Relaxed structures from a DFT study of interstitial C next to interstitial C in C (Fd-3m)

They can include metastable forms, forms that only their symmetry keeps from distorting, and reference structures, such as a clean host or a free molecule. Many lattices were held, and may come from another functional. Learned potentials proposed many of the starting structures, and made any amorphous part.

A supercell with the defect (218 C atoms, charge +1, net moment 1 μB), relaxed in HSE06:
218
Lattice="0 0 10.6793 0 -10.6793 0 10.6793 0 0" pbc="T T T"
C 0.456 -10.237 0.44
C 0.452 -6.676 0.443
C 2.225 -4.891 0.435
C 5.786 -4.881 0.447
C 9.346 -4.892 0.443
C 0.446 -3.115 0.433
C 4.009 -3.093 0.436
C 7.569 -3.108 0.449
C 2.252 -1.329 0.435
C 9.353 -1.334 0.449
C 4.039 -10.168 0.51
C 7.62 -10.215 0.492
C 2.237 -8.446 0.454
C 5.817 -8.41 0.489
C 9.366 -8.446 0.453
C 4.012 -6.651 0.463
C 7.578 -6.657 0.456
C 5.846 -1.314 0.502
C 10.247 -9.344 1.337
C 1.339 -7.565 1.334
C 8.465 -7.557 1.342
C 3.117 -5.777 1.334
C 6.678 -5.772 1.341
C 10.235 -5.787 1.329
C 1.333 -4.007 1.32
C 4.895 -3.995 1.331
C 8.454 -4.004 1.332
C 3.121 -2.221 1.329
C 10.236 -2.228 1.325
C 1.345 -0.445 1.325
C 3.128 -9.313 1.367
C 6.699 -9.326 1.365
C 4.907 -7.538 1.361
C 6.699 -2.216 1.362
C 4.919 -0.425 1.369
C 8.479 -0.438 1.357
C 2.23 -10.231 2.226
C 9.355 -10.233 2.23
C 0.452 -8.456 2.224
C 4.012 -8.436 2.248
C 7.578 -8.444 2.243
C 2.226 -6.678 2.221
C 5.791 -6.66 2.239
C 9.348 -6.673 2.226
C 0.441 -4.901 2.212
C 4.003 -4.895 2.217
C 7.564 -4.889 2.226
C 2.222 -3.122 2.207
C 5.786 -3.11 2.228
C 9.339 -3.117 2.216
C 0.443 -1.34 2.208
C 4.01 -1.331 2.228
C 7.574 -1.331 2.24
C 5.799 -10.221 2.251
C 1.333 -9.35 3.111
C 4.898 -9.338 3.132
C 8.46 -9.343 3.123
C 3.117 -7.565 3.122
C 6.678 -7.558 3.127
C 10.235 -7.57 3.113
C 1.329 -5.8 3.1
C 4.894 -5.781 3.118
C 8.451 -5.786 3.113
C 3.108 -4.024 3.091
C 6.668 -4.004 3.115
C 10.222 -4.016 3.096
C 1.321 -2.239 3.088
C 4.89 -2.229 3.113
C 8.444 -2.227 3.109
C 3.11 -0.45 3.111
C 6.676 -0.441 3.131
C 10.225 -0.449 3.099
C 0.421 -10.243 3.977
C 3.999 -10.239 4.01
C 7.563 -10.232 4.014
C 2.225 -8.464 4.008
C 5.786 -8.453 4.019
C 9.346 -8.456 4.007
C 0.441 -6.688 3.998
C 4.003 -6.683 4.005
C 7.564 -6.673 4.01
C 2.213 -4.921 3.978
C 5.781 -4.895 4.005
C 9.334 -4.902 3.997
C 0.421 -3.133 3.974
C 3.991 -3.147 3.972
C 7.552 -3.116 4.002
C 2.201 -1.355 3.97
C 5.775 -1.335 4.014
C 9.32 -1.342 3.982
C 1.303 -4.049 4.85
C 3.081 -2.291 4.829
C 10.179 -2.245 4.847
C 1.274 -0.467 4.837
C 3.11 -9.367 4.903
C 10.231 -9.352 4.89
C 6.674 -9.344 4.906
C 1.333 -7.579 4.892
C 4.895 -7.569 4.904
C 8.454 -7.568 4.896
C 3.108 -5.808 4.876
C 6.668 -5.784 4.896
C 10.222 -5.803 4.883
C 4.883 -4.014 4.885
C 8.433 -4.014 4.886
C 6.663 -2.222 4.899
C 4.868 -0.451 4.904
C 8.446 -0.447 4.89
C 2.154 -10.268 5.725
C 2.166 -3.18 5.719
C 0.355 -1.371 5.712
C 3.952 -1.421 5.701
C 5.784 -10.233 5.809
C 9.335 -10.236 5.777
C 0.446 -8.466 5.784
C 4.009 -8.463 5.806
C 7.569 -8.45 5.792
C 2.222 -6.693 5.778
C 5.786 -6.672 5.79
C 9.339 -6.684 5.782
C 0.421 -4.925 5.766
C 3.991 -4.927 5.753
C 7.552 -4.897 5.783
C 5.774 -3.113 5.786
C 9.311 -3.133 5.766
C 7.56 -1.333 5.786
C 1.142 -2.35 6.549
C 2.825 -0.692 6.457
C 3.081 -4.07 6.608
C 1.336 -9.369 6.673
C 4.966 -9.285 6.708
C 8.464 -9.338 6.675
C 3.121 -7.57 6.679
C 10.236 -7.574 6.672
C 6.699 -7.538 6.683
C 1.321 -5.811 6.66
C 4.89 -5.786 6.671
C 8.444 -5.79 6.673
C 10.179 -4.053 6.655
C 6.663 -4 6.677
C 4.86 -2.23 6.669
C 8.441 -2.23 6.669
C 10.207 -0.459 6.652
C 6.692 -0.431 6.686
C 1.931 -1.527 7.373
C 0.427 -10.247 7.55
C 2.201 -4.929 7.544
C 0.355 -3.187 7.528
C 3.952 -3.199 7.479
C 3.56 -0.411 7.53
C 7.592 -10.213 7.578
C 2.252 -8.464 7.57
C 9.353 -8.45 7.566
C 5.846 -8.397 7.586
C 0.443 -6.691 7.56
C 4.01 -6.671 7.569
C 7.574 -6.659 7.568
C 5.775 -4.886 7.564
C 9.32 -4.918 7.557
C 7.56 -3.113 7.567
C 5.836 -1.287 7.612
C 9.331 -1.342 7.558
C 4.295 -10.017 7.811
C 2.825 -2.443 8.208
C 3.11 -5.789 8.45
C 10.225 -5.801 8.45
C 1.274 -4.062 8.433
C 4.868 -3.996 8.448
C 10.207 -2.247 8.44
C 1.284 -0.493 8.406
C 3.167 -9.261 8.54
C 6.765 -9.273 8.49
C 10.239 -9.346 8.452
C 1.345 -7.574 8.454
C 4.919 -7.53 8.474
C 8.479 -7.542 8.461
C 6.676 -5.768 8.459
C 8.446 -4.009 8.453
C 6.692 -2.213 8.469
C 3.56 -1.369 8.488
C 8.468 -0.439 8.461
C 5.188 -0.254 8.646
C 2.259 -10.23 9.349
C 9.358 -10.229 9.349
C 0.457 -8.459 9.341
C 2.23 -6.674 9.348
C 9.355 -6.67 9.346
C 0.421 -4.922 9.335
C 3.999 -4.889 9.34
C 7.563 -4.885 9.347
C 2.153 -3.174 9.311
C 5.784 -3.091 9.346
C 9.335 -3.122 9.343
C 0.427 -1.35 9.332
C 4.039 -8.389 9.41
C 7.62 -8.407 9.364
C 5.799 -6.648 9.358
C 7.592 -1.321 9.366
C 5.978 -10.109 9.469
C 4.295 -1.089 9.562
C 1.346 -9.347 10.232
C 10.248 -7.563 10.235
C 1.333 -5.788 10.229
C 4.898 -5.767 10.241
C 8.46 -5.776 10.236
C 3.11 -3.997 10.212
C 6.674 -3.994 10.234
C 10.231 -4.01 10.227
C 1.336 -2.227 10.21
C 8.464 -2.224 10.241
C 10.239 -0.448 10.232
C 4.954 -9.279 10.299
C 8.488 -9.326 10.252
C 3.128 -7.533 10.266
C 6.699 -7.534 10.252
C 4.966 -2.192 10.293
C 3.167 -0.359 10.318
C 6.765 -0.409 10.306
